Relaxed surfaces of Zr10Al6O (P-31m)

Miller indices refer to the conventional cell with roughly a = 8.3 Å, c = 5.6 Å. A slab's termination, or an adsorbate's site, needn't be the most stable one. Unless it was free, the lattice is the bulk crystal's, which may come from another functional.

A (0001) slab (24 Al, 4 O and 40 Zr atoms), relaxed in RPBE:
68
Lattice="8.3257 0 0 0 14.4206 0 0 0 26.2513" pbc="T T F"
Zr 7.902 9.869 7.427
Zr 4.581 11.877 7.503
O 0.061 0.02 8.235
Al 2.446 10.067 8.301
Al 2.475 4.387 8.697
Al 7.415 7.298 8.68
Zr 5.173 9.104 8.878
Al 3.471 14.297 9.027
Al 6.606 3.001 9.121
Zr 5.064 5.637 9.115
Zr 2.158 7.215 9.068
Zr 0.89 12.706 9.072
Zr 6.449 14.356 9.083
Zr 0.896 1.652 9.196
Al 6.674 11.505 9.322
Zr 4.002 2.45 10.038
Zr 0.044 4.969 10.055
Zr 0.286 9.532 10.18
Zr 3.938 11.763 10.208
Al 5.829 4.287 11.557
Al 5.901 10.059 11.614
Al 4.899 14.384 11.581
Zr 3.202 5.509 11.709
Zr 6.179 7.175 11.726
Zr 3.22 8.872 11.699
Zr 1.902 0.007 11.779
Zr 7.308 1.672 11.806
Al 1.654 2.933 11.755
Al 0.879 7.174 11.772
Al 1.62 11.527 11.889
Zr 7.334 12.739 11.869
Zr 4.216 2.346 13.079
Zr 8.246 4.788 13.131
O 4.238 7.211 13.091
Zr 4.242 11.998 13.12
O 8.251 0.001 13.16
Zr 8.272 9.556 13.172
Al 2.543 4.317 14.362
Zr 5.155 5.529 14.382
Zr 5.181 8.882 14.445
Zr 2.261 7.217 14.472
Al 2.509 10.143 14.496
Zr 0.961 12.72 14.543
Al 3.284 14.385 14.479
Zr 6.31 14.385 14.526
Zr 0.943 1.662 14.553
Al 6.588 2.849 14.638
Al 7.589 7.174 14.67
Al 6.659 11.497 14.695
Zr 0.225 4.553 16.043
Zr 3.877 2.322 16.072
Zr 0.161 9.66 16.213
Zr 4.119 12.179 16.197
Al 5.815 4.295 16.929
Zr 3.267 8.862 17.056
Al 5.882 10.211 17.131
Zr 7.425 12.848 17.136
Zr 2.005 0.004 17.183
Zr 3.273 5.496 17.179
Al 0.692 7.087 17.225
Zr 6.04 7.146 17.168
Zr 7.315 1.894 17.373
Al 5.074 0.087 17.571
Al 1.687 11.598 17.554
Al 1.716 2.856 17.95
O 4.101 7.23 18.016
Zr 7.907 4.667 18.748
Zr 4.586 2.659 18.824

A (0001) slab with N added as an adsorbate (24 Al, 1 N, 4 O and 40 Zr atoms), relaxed in RPBE with the first 49 atoms held:
69
Lattice="8.3257 0 0 0 14.4206 0 0 0 26.2513" pbc="T T F"
Zr 7.902 9.869 6.177
Zr 4.581 11.877 6.253
O 0.061 0.02 6.985
Al 2.446 10.067 7.051
Al 2.475 4.387 7.447
Al 7.415 7.298 7.43
Zr 5.173 9.104 7.628
Zr 2.158 7.215 7.818
Zr 0.89 12.706 7.822
Al 3.471 14.297 7.777
Zr 6.449 14.356 7.833
Zr 0.896 1.652 7.946
Al 6.606 3.001 7.871
Zr 5.064 5.637 7.865
Al 6.674 11.505 8.072
Zr 4.002 2.45 8.788
Zr 0.044 4.969 8.805
Zr 0.286 9.532 8.93
Zr 3.938 11.763 8.958
Al 5.829 4.287 10.307
Al 4.899 14.384 10.331
Zr 3.22 8.872 10.449
Al 5.901 10.059 10.364
Zr 1.902 0.007 10.529
Al 1.654 2.933 10.505
Zr 3.202 5.509 10.459
Al 0.879 7.174 10.522
Zr 6.179 7.175 10.476
Zr 7.308 1.672 10.556
Al 1.62 11.527 10.639
Zr 7.334 12.739 10.619
Zr 4.216 2.346 11.829
O 4.238 7.211 11.841
O 8.251 0.001 11.91
Zr 8.246 4.788 11.881
Zr 8.272 9.556 11.922
Zr 4.242 11.998 11.87
Al 2.543 4.317 13.112
Zr 5.155 5.529 13.132
Zr 2.261 7.217 13.222
Zr 5.181 8.882 13.195
Al 2.509 10.143 13.246
Al 3.284 14.385 13.229
Zr 0.943 1.662 13.303
Zr 0.961 12.72 13.293
Zr 6.31 14.385 13.276
Al 6.588 2.849 13.388
Al 7.589 7.174 13.42
Al 6.659 11.497 13.445
Zr 3.901 2.309 14.83
Zr 0.208 4.57 14.799
Zr 4.092 12.158 14.942
Zr 0.159 9.679 14.965
Al 5.818 4.291 15.674
Zr 3.257 8.86 15.809
Zr 3.26 5.517 15.899
Zr 6.047 7.165 15.91
Al 5.878 10.206 15.879
Zr 7.416 12.831 15.895
Zr 2.001 14.414 15.946
Al 0.706 7.105 15.955
Zr 7.298 1.841 16.139
Al 5.038 0.059 16.327
Al 1.689 11.589 16.336
Al 1.692 2.856 16.607
O 4.121 7.22 16.758
Zr 7.877 4.589 17.629
Zr 4.584 2.644 17.668
N 6.558 3.064 17.776

A (0001) slab with N added as an adsorbate (24 Al, 1 N, 4 O and 40 Zr atoms), relaxed in RPBE with the first 49 atoms held:
69
Lattice="8.3257 0 0 0 14.4206 0 0 0 26.2513" pbc="T T F"
Zr 7.902 9.869 6.177
Zr 4.581 11.877 6.253
O 0.061 0.02 6.985
Al 2.446 10.067 7.051
Al 2.475 4.387 7.447
Al 7.415 7.298 7.43
Zr 5.173 9.104 7.628
Zr 2.158 7.215 7.818
Zr 0.89 12.706 7.822
Al 3.471 14.297 7.777
Zr 6.449 14.356 7.833
Zr 0.896 1.652 7.946
Al 6.606 3.001 7.871
Zr 5.064 5.637 7.865
Al 6.674 11.505 8.072
Zr 4.002 2.45 8.788
Zr 0.044 4.969 8.805
Zr 0.286 9.532 8.93
Zr 3.938 11.763 8.958
Al 5.829 4.287 10.307
Al 4.899 14.384 10.331
Zr 3.22 8.872 10.449
Al 5.901 10.059 10.364
Zr 1.902 0.007 10.529
Al 1.654 2.933 10.505
Zr 3.202 5.509 10.459
Al 0.879 7.174 10.522
Zr 6.179 7.175 10.476
Zr 7.308 1.672 10.556
Al 1.62 11.527 10.639
Zr 7.334 12.739 10.619
Zr 4.216 2.346 11.829
O 4.238 7.211 11.841
O 8.251 0.001 11.91
Zr 8.246 4.788 11.881
Zr 8.272 9.556 11.922
Zr 4.242 11.998 11.87
Al 2.543 4.317 13.112
Zr 5.155 5.529 13.132
Zr 2.261 7.217 13.222
Zr 5.181 8.882 13.195
Al 2.509 10.143 13.246
Al 3.284 14.385 13.229
Zr 0.943 1.662 13.303
Zr 0.961 12.72 13.293
Zr 6.31 14.385 13.276
Al 6.588 2.849 13.388
Al 7.589 7.174 13.42
Al 6.659 11.497 13.445
Zr 3.886 2.35 14.77
Zr 0.212 4.6 14.751
Zr 4.082 12.113 14.92
Zr 0.157 9.664 14.955
Al 5.842 4.261 15.707
Zr 3.274 8.827 15.804
Zr 3.286 5.491 15.911
Zr 6.063 7.123 15.92
Al 5.864 10.162 15.867
Al 0.721 7.113 15.957
Zr 7.387 12.856 15.992
Zr 1.904 0.036 16.052
Al 4.97 0.066 16.202
Zr 7.338 1.717 16.178
Al 1.726 11.521 16.267
Al 1.743 2.957 16.593
N 0.039 0.015 16.837
O 4.129 7.209 16.769
Zr 7.994 4.738 17.44
Zr 4.484 2.622 17.511

A (3-1-21) slab (60 Al, 10 O and 100 Zr atoms), relaxed in r2SCAN:
170
Lattice="13.8793 0 0 4.0458 19.519 0 0 0 26.4222" pbc="T T F"
Al 1.846 4.586 7.59
Al 3.868 14.346 7.59
Zr 11.761 3.906 7.692
Zr 13.784 13.665 7.692
Zr 6.964 6.74 7.987
Zr 8.987 16.499 7.987
Zr 11.516 0.462 8.053
Zr 13.539 10.221 8.053
Al 8.536 0.009 8.199
Al 10.559 9.769 8.199
Al 6.341 3.931 8.343
Al 8.364 13.69 8.343
Al 9.601 5.75 8.377
O 15.729 9.666 8.416
Al 11.624 15.51 8.377
O 17.752 19.425 8.416
Zr 14.236 2.129 8.511
Zr 3.698 2.386 8.496
Zr 9.167 2.917 8.533
Zr 15.341 7.498 8.524
Zr 16.259 11.889 8.511
Zr 5.721 12.145 8.496
Zr 11.19 12.677 8.533
Zr 17.364 17.258 8.524
Al 7.203 9.533 8.571
Al 9.226 19.293 8.571
Zr 12.09 7.42 8.713
Zr 14.113 17.179 8.713
Zr 4.342 5.91 8.9
Zr 6.365 15.67 8.9
Zr 4.168 9.207 8.982
Zr 6.191 18.967 8.982
Al 13.72 5.146 9.218
Al 15.743 14.905 9.218
Zr 7.066 1.678 10.015
Al 11.609 2.367 10.035
Zr 9.089 11.438 10.015
Al 13.632 12.126 10.035
Zr 9.185 7.976 10.195
Zr 11.208 17.736 10.195
Zr 2.39 4.452 10.397
Zr 4.413 14.212 10.397
Al 6.152 7.686 10.563
Al 8.175 17.445 10.563
Zr 9.854 0.052 10.792
Zr 13.227 0.062 10.777
Al 1.88 1.625 10.802
Al 5.064 3.643 10.765
Zr 7.576 5.212 10.814
Zr 10.993 5.184 10.773
Zr 11.877 9.812 10.792
Zr 15.25 9.822 10.777
Al 3.903 11.385 10.802
Al 7.087 13.402 10.765
Zr 13.016 14.943 10.773
Zr 9.599 14.971 10.814
Al 2.866 7.302 10.935
O 11.478 7.491 10.855
Al 4.888 17.061 10.935
O 13.501 17.251 10.855
Zr 4.585 0.822 11.133
Zr 6.608 10.582 11.133
Zr 13.694 6.967 11.43
Zr 15.717 16.726 11.43
Al 9.192 2.938 11.482
Al 11.215 12.698 11.482
Zr 13.797 3.574 11.619
Zr 15.82 13.334 11.619
Al 7.111 0.09 12.407
Al 9.134 9.85 12.407
Zr 4.568 9.136 12.53
Zr 6.591 18.895 12.53
Zr 4.753 5.743 12.681
Zr 6.776 15.503 12.681
Zr 11.68 2.301 12.872
Zr 13.703 12.06 12.872
Al 1.751 5.383 13.026
Al 3.773 15.142 13.026
Zr 10.818 7.614 13.084
Zr 12.841 17.374 13.084
Zr 6.488 2.95 13.174
O 6.94 5.244 13.211
Zr 7.392 7.538 13.248
Al 13.395 9.218 13.156
Zr 8.511 12.71 13.174
O 8.963 15.004 13.211
Zr 9.414 17.297 13.248
Al 15.418 18.978 13.156
Al 0.484 1.27 13.266
Zr 3.061 2.874 13.338
Al 2.507 11.03 13.266
Zr 5.084 12.633 13.338
Al 12.129 5.106 13.396
Al 14.152 14.865 13.396
Zr 2.199 8.187 13.55
Zr 4.222 17.947 13.55
Zr 9.126 4.745 13.741
Zr 11.149 14.505 13.741
Zr 9.312 1.352 13.892
Zr 11.335 11.112 13.892
Al 4.745 0.639 14.015
Al 6.768 10.398 14.015
Zr 13.962 6.914 14.803
Zr 15.985 16.674 14.803
Al 4.687 7.55 14.941
Al 6.71 17.31 14.941
Zr 14.064 3.522 14.992
Zr 16.087 13.281 14.992
Zr 9.294 9.666 15.289
Zr 11.317 19.426 15.289
Al 11.014 3.187 15.487
Al 13.037 12.946 15.487
Zr 2.002 0.677 15.63
Zr 12.509 0.667 15.646
O 2.401 2.997 15.567
Zr 2.886 5.305 15.649
Zr 6.303 5.277 15.608
Al 12 8.863 15.62
Zr 4.025 10.436 15.63
Zr 14.532 10.426 15.646
O 4.424 12.757 15.567
Zr 8.326 15.036 15.608
Zr 4.909 15.064 15.649
Al 14.023 18.623 15.62
Al 8.815 6.846 15.657
Al 10.838 16.605 15.657
Al 7.727 2.802 15.859
Al 9.75 12.562 15.859
Zr 11.489 6.036 16.025
Zr 13.512 15.796 16.025
Zr 4.694 2.512 16.228
Zr 6.717 12.272 16.228
Al 2.27 8.122 16.387
Zr 6.813 8.81 16.407
Al 4.293 17.881 16.387
Zr 8.836 18.57 16.407
Al 14.039 5.343 17.204
Al 16.062 15.102 17.204
Zr 9.711 1.281 17.44
Zr 11.734 11.041 17.44
Zr 9.537 4.578 17.522
Zr 11.56 14.338 17.522
Zr 1.789 3.069 17.709
Zr 3.812 12.828 17.709
Al 6.677 0.955 17.851
Zr 12.417 2.99 17.898
Zr 4.712 7.571 17.889
Zr 10.181 8.103 17.926
Zr 13.522 8.359 17.911
Al 8.7 10.715 17.851
Zr 14.44 12.75 17.898
Zr 6.735 17.33 17.889
Zr 12.204 17.862 17.926
Zr 15.545 18.119 17.911
O 12.03 0.823 18.006
Al 4.279 4.738 18.045
O 14.052 10.582 18.006
Al 6.301 14.498 18.045
Al 7.538 6.558 18.079
Al 9.561 16.317 18.079
Al 3.321 0.72 18.223
Al 5.344 10.479 18.223
Zr 0.34 0.267 18.369
Zr 6.915 3.748 18.435
Zr 2.363 10.027 18.369
Zr 8.938 13.508 18.435
Zr 2.118 6.583 18.73
Zr 4.141 16.342 18.73
Al 12.034 5.902 18.833
Al 14.057 15.662 18.833

A (10-10) slab (24 Al, 4 O and 40 Zr atoms), relaxed in r2SCAN with the first 26 atoms held:
68
Lattice="8.2608 0 0 0 11.1532 0 0 0 27.6418" pbc="T T F"
Al 2.484 1.417 11.802
Al 5.777 4.16 11.802
Al 2.484 6.993 11.802
Al 5.777 9.737 11.802
Zr 0 0 12.269
Zr 0 2.788 12.269
Zr 0 5.577 12.269
Zr 0 8.365 12.269
Zr 5.092 1.372 12.988
Zr 3.168 4.204 12.988
Zr 5.092 6.949 12.988
Zr 3.168 9.781 12.988
O 4.13 0 14.654
Zr 2.206 1.372 14.654
Al 7.424 1.417 14.654
Al 0.837 4.16 14.654
Zr 6.055 4.204 14.654
O 4.13 5.577 14.654
Zr 2.206 6.949 14.654
Al 7.424 6.993 14.654
Al 0.837 9.737 14.654
Zr 6.055 9.781 14.654
Zr 5.092 1.372 16.32
Zr 3.168 4.204 16.32
Zr 5.092 6.949 16.32
Zr 3.168 9.781 16.32
Al 3.305 1.63 7.404
Al 4.956 3.947 7.404
Al 3.305 7.206 7.404
Al 4.956 9.524 7.404
Zr 6.441 1.179 7.598
Zr 1.82 4.397 7.598
Zr 6.441 6.756 7.598
Zr 1.82 9.974 7.598
O 0 0 7.769
O 0 5.577 7.769
Zr 0.997 1.434 9.16
Zr 7.264 4.143 9.16
Zr 0.997 7.011 9.16
Zr 7.264 9.719 9.16
Zr 4.13 0 9.699
Zr 4.13 5.577 9.699
Zr 4.13 2.788 9.897
Zr 4.13 8.365 9.897
Al 6.607 1.371 10.368
Al 1.654 4.205 10.368
Al 6.607 6.948 10.368
Al 1.654 9.782 10.368
Zr 0 0 17.085
Zr 0 2.788 17.094
Zr 0 5.577 17.085
Zr 0 8.365 17.094
Al 2.546 1.456 17.462
Al 5.715 4.121 17.462
Al 2.546 7.032 17.462
Al 5.715 9.697 17.462
Al 6.626 1.416 19.071
Al 1.635 4.161 19.071
Al 6.626 6.992 19.071
Al 1.635 9.737 19.071
Zr 4.13 0 19.368
Zr 4.13 5.577 19.368
Zr 4.13 2.788 19.505
Zr 4.13 8.365 19.505
Zr 1.095 1.376 19.82
Zr 7.166 4.2 19.82
Zr 1.095 6.953 19.82
Zr 7.166 9.777 19.82

A (21-31) slab (60 Al, 10 O and 100 Zr atoms), relaxed in r2SCAN:
170
Lattice="13.8793 0 0 -4.0458 19.519 0 0 0 27.1653" pbc="T T F"
Zr 0.851 19.037 7.946
Al 6.935 8.624 8.026
Zr 2.895 9.357 7.969
Al 4.891 18.221 8.01
O 9.225 2.21 8.137
Zr 12.13 6.405 8.391
Zr 10.098 16.105 8.397
Zr 4.626 2.962 8.454
Zr 2.613 12.705 8.467
Al 1.674 3.448 8.586
Al -0.363 13.195 8.607
Al 11.417 9.235 8.699
Al 9.414 18.934 8.682
Zr 10.839 1.001 8.784
Zr 7.543 1.229 8.788
Al 0.857 7.437 8.792
Al -1.196 17.186 8.797
Zr 2.384 0.486 8.924
Al 12.451 3.603 8.883
Zr 0.343 10.226 8.941
Zr 8.845 10.741 8.885
Zr 5.412 11.026 8.859
Al 10.369 13.309 8.882
Zr 6.484 5.686 8.955
Zr 4.449 15.394 8.973
Zr 3.202 5.772 9.142
Zr 1.174 15.528 9.139
Zr 9.436 7.31 9.187
Zr 7.401 17.004 9.173
Zr 9.431 3.913 9.253
Zr 7.384 13.706 9.32
Al 4.823 8.061 9.53
Al 2.789 17.802 9.558
O 4.85 4.517 10.079
O 2.797 14.275 10.11
Zr 0.277 1.673 10.313
Al 4.872 0.976 10.368
Al 2.818 10.754 10.408
Zr -1.75 11.451 10.363
Zr 0.361 5.207 10.636
Zr -1.692 14.95 10.638
Zr 7.435 8.562 10.845
Zr 5.428 18.369 10.802
Al 11.194 5.57 10.947
Al 9.15 15.325 10.971
Zr 6.521 3.285 11.09
Zr -1.174 7.991 11.129
Al 7.035 11.529 11.103
Zr 4.479 13.037 11.135
Zr -3.19 17.736 11.128
Al 8.131 19.226 11.129
Al 9.047 1.748 11.205
Zr 3.121 3.329 11.17
Al 8.098 5.751 11.222
Zr 2.17 7.95 11.217
Al 10.138 9.483 11.17
Zr 1.078 13.102 11.189
Zr 0.149 17.709 11.204
Al 6.048 15.524 11.258
Zr 11.74 2.611 11.462
Zr 9.723 12.398 11.526
Zr 4.996 6.169 11.73
Zr 2.961 15.922 11.755
Al 2.403 0.505 11.869
Zr 5.051 9.654 11.894
Al 0.382 10.264 11.875
Zr 3.021 19.379 11.924
O 0.427 6.791 12.341
O -1.613 16.544 12.35
Al 0.41 3.248 12.747
Al -1.625 13.027 12.795
Zr 9.727 3.981 12.877
Zr 7.671 13.719 12.881
Zr 9.793 7.417 13.104
Zr 7.772 17.181 13.107
Zr 4.935 1.008 13.232
Zr 2.897 10.746 13.274
Al 4.701 3.919 13.515
Zr 2.066 5.518 13.493
Al 6.704 7.854 13.48
Al 2.649 13.672 13.544
Zr 0.031 15.288 13.482
Al 4.732 17.595 13.45
Zr 13.612 0.388 13.576
Al 7.62 2.131 13.621
Zr 12.573 5.653 13.566
Zr 11.576 10.15 13.599
Al 5.569 11.884 13.65
Zr 10.537 15.415 13.589
Zr 10.239 0.515 13.683
Al 3.565 7.949 13.684
Zr 8.204 10.286 13.671
Al 1.492 17.727 13.714
Zr 7.372 5.058 13.89
Zr 5.335 14.795 13.932
Zr 0.477 8.386 14.061
Zr -1.549 18.142 14.058
Zr 2.599 2.084 14.284
Zr 0.542 11.822 14.288
Al 11.895 2.776 14.37
Al 9.86 12.556 14.417
O 9.842 9.012 14.824
O 7.836 18.778 14.815
Zr 3.203 15.943 15.24
Al 9.887 5.539 15.29
Zr 5.218 6.149 15.27
Al 7.867 15.299 15.295
Zr 5.273 9.634 15.434
Zr 3.263 19.4 15.41
Zr 0.547 3.407 15.638
Zr -1.47 13.192 15.702
Al 4.222 0.279 15.907
Zr 8.099 7.853 15.947
Al 2.172 10.052 15.942
Zr 9.191 2.701 15.976
Zr 5.79 2.766 16.029
Al 0.131 6.321 15.995
Zr 11.443 7.812 16.036
Zr 7.149 12.474 15.994
Al 1.222 14.056 15.959
Al -1.908 16.096 16.036
Zr 6.074 17.614 15.96
Zr 9.414 17.587 16.037
Al 3.235 4.274 16.061
Zr 3.749 12.518 16.074
Al 1.119 0.479 16.194
Al -0.925 10.234 16.217
Zr 2.834 7.241 16.319
Zr 0.795 16.953 16.363
Zr 11.961 0.853 16.527
Zr 9.909 10.597 16.529
Zr 12.02 4.352 16.802
Al 7.451 5.05 16.756
Al 5.398 14.827 16.797
Zr 9.992 14.13 16.851
O 7.472 1.528 17.055
O 5.42 11.287 17.085
Al 5.447 7.742 17.634
Al 3.435 17.521 17.606
Zr 2.887 2.097 17.845
Zr 0.839 11.89 17.912
Zr 9.095 0.276 18.026
Zr 0.834 8.493 17.977
Zr 7.067 10.031 18.023
Zr -1.177 18.319 17.992
Zr 5.82 0.409 18.191
Zr 9.927 5.577 18.224
Zr 3.786 10.117 18.209
Zr 7.886 15.318 18.241
Al -0.097 2.492 18.281
Zr 4.857 4.778 18.305
Zr 1.425 5.061 18.279
Al -2.181 12.2 18.281
Al 9.413 8.366 18.372
Zr 2.726 14.574 18.377
Zr -0.57 14.802 18.38
Al 7.419 18.136 18.368
Al -1.148 6.568 18.466
Al -3.189 16.387 18.483
Al 10.632 2.609 18.559
Al 8.595 12.356 18.579
Zr 7.655 3.099 18.697
Zr 5.643 12.842 18.71
Zr -1.861 9.398 18.774
Zr -3.875 19.216 18.768
O 1.045 13.593 19.028
Al 3.334 7.18 19.138
Zr 7.375 6.446 19.196
Zr 5.373 16.285 19.218
Al 1.333 17.101 19.155

A (2-1-12) slab (60 Al, 10 O and 100 Zr atoms, net moment 1.8 μB), relaxed in r2SCAN with the first 46 atoms held:
170
Lattice="14.3081 0 0 0 19.9338 0 0 0 25.5812" pbc="T T F"
Al 7.154 3.825 11.148
Zr 5.488 8.705 11.079
Zr 8.82 8.705 11.079
Al 7.154 13.792 11.148
Zr 5.488 18.672 11.079
Zr 8.82 18.672 11.079
Al 0 0.204 12.122
Al 0 10.171 12.122
Zr 1.666 5.292 12.192
Zr 12.642 5.292 12.192
Zr 1.666 15.259 12.192
Zr 12.642 15.259 12.192
Al 4.302 0.875 12.575
Al 10.006 0.875 12.575
Al 4.302 10.842 12.575
Al 10.006 10.842 12.575
Zr 7.154 1.13 12.694
Zr 7.154 11.097 12.694
O 0 3.727 12.791
Zr 4.769 3.727 12.791
Zr 9.539 3.727 12.791
Zr 2.385 8.71 12.791
Zr 11.923 8.71 12.791
O 0 13.694 12.791
Zr 4.769 13.694 12.791
Zr 9.539 13.694 12.791
Zr 2.385 18.677 12.791
Zr 11.923 18.677 12.791
Zr 7.154 6.323 12.888
Zr 7.154 16.29 12.888
Al 4.302 6.578 13.006
Al 10.006 6.578 13.006
Al 4.302 16.545 13.006
Al 10.006 16.545 13.006
Zr 1.666 2.161 13.39
Zr 12.642 2.161 13.39
Zr 1.666 12.128 13.39
Zr 12.642 12.128 13.39
Al 0 7.249 13.459
Al 0 17.216 13.459
Al 7.154 3.628 14.433
Al 7.154 13.595 14.433
Zr 5.488 8.715 14.503
Zr 8.82 8.715 14.503
Zr 5.488 18.682 14.503
Zr 8.82 18.682 14.503
Al 14.306 3.3 7.68
Al 0.002 13.267 7.68
Zr 2.401 1.909 7.914
Zr 11.905 1.903 7.913
Zr 1.653 8.364 7.891
Zr 12.652 8.365 7.893
Zr 2.404 11.87 7.913
Zr 11.907 11.876 7.914
Zr 1.656 18.332 7.893
Zr 12.655 18.331 7.891
Al 4.223 4.023 8.084
Al 10.087 4.02 8.09
Zr 4.677 6.986 8.074
Zr 9.635 6.99 8.076
Al 4.221 13.987 8.09
Al 10.085 13.99 8.084
Zr 4.673 16.957 8.076
Zr 9.631 16.953 8.074
O 14.307 6.892 8.306
O 0.002 16.859 8.306
Zr 7.156 4.205 8.374
Al 4.248 9.713 8.379
Al 10.058 9.72 8.374
Zr 7.152 14.172 8.374
Al 4.25 19.686 8.374
Al 10.06 19.68 8.379
Zr 7.152 9.584 8.466
Zr 7.156 19.551 8.466
Al 0 0.567 8.73
Al 0 10.534 8.73
Zr 12.682 5.333 8.849
Zr 1.626 15.3 8.849
Zr 1.622 5.332 8.85
Zr 12.686 15.299 8.85
Al 7.156 6.902 9.56
Al 7.152 16.869 9.56
Zr 5.476 1.904 9.908
Zr 8.831 1.902 9.909
Zr 5.477 11.869 9.909
Zr 8.832 11.871 9.908
Al 2.888 7.467 10.274
Al 11.42 7.465 10.276
Al 2.888 17.432 10.276
Al 11.421 17.434 10.274
Zr 2.351 0.397 10.45
Zr 4.877 5.404 10.438
Zr 9.43 5.402 10.442
Zr 11.958 10.364 10.45
Zr 4.878 15.369 10.442
Zr 9.432 15.371 10.438
O 7.154 0.327 10.528
Zr 11.959 0.398 10.45
Al 2.879 3.247 10.542
Al 11.428 3.247 10.542
Zr 0 7.735 10.505
O 7.155 10.294 10.528
Zr 2.349 10.365 10.45
Al 2.88 13.214 10.542
Al 11.429 13.214 10.542
Zr 0 17.702 10.505
Zr 0 2.972 10.573
Zr 0 12.939 10.573
Al 2.88 4.207 15.039
Al 11.429 4.206 15.039
Zr 0 4.481 15.009
Al 2.879 14.173 15.039
Al 11.428 14.173 15.039
Zr 0 14.448 15.009
Zr 9.432 2.05 15.143
Zr 4.878 2.051 15.14
Zr 2.349 7.055 15.131
O 7.155 7.126 15.053
Zr 11.958 7.056 15.132
Zr 0 9.685 15.076
Zr 4.877 12.016 15.143
Zr 9.43 12.018 15.14
Zr 2.351 17.023 15.132
Zr 11.959 17.022 15.131
O 7.154 17.093 15.053
Zr 0 19.652 15.076
Al 2.888 9.953 15.307
Al 11.42 9.955 15.305
Al 2.888 19.922 15.305
Al 11.421 19.92 15.307
Zr 8.832 5.549 15.673
Zr 5.477 5.551 15.672
Zr 5.476 15.516 15.673
Zr 8.831 15.518 15.672
Al 7.152 0.551 16.022
Al 7.156 10.518 16.022
Zr 1.626 2.12 16.733
Zr 12.686 2.122 16.731
Zr 1.622 12.088 16.731
Zr 12.682 12.087 16.733
Al 0 6.886 16.851
Al 0 16.853 16.851
Zr 7.152 7.836 17.115
Zr 7.156 17.803 17.115
Zr 7.152 3.248 17.207
Al 4.248 7.707 17.202
Al 10.058 7.701 17.208
Zr 7.156 13.215 17.207
Al 4.25 17.667 17.208
Al 10.06 17.674 17.202
O 0.002 0.561 17.276
O 14.307 10.528 17.276
Zr 4.673 0.463 17.505
Zr 9.631 0.468 17.507
Al 4.221 3.433 17.491
Al 10.085 3.431 17.497
Zr 4.677 10.434 17.507
Zr 9.635 10.43 17.505
Al 4.223 13.397 17.497
Al 10.087 13.4 17.491
Zr 11.907 5.544 17.667
Zr 2.404 5.55 17.668
Zr 1.653 9.056 17.69
Zr 12.652 9.055 17.688
Zr 2.401 15.511 17.667
Zr 11.905 15.517 17.668
Zr 1.656 19.022 17.688
Zr 12.655 19.023 17.69
Al 0.002 4.153 17.901
Al 14.306 14.12 17.901
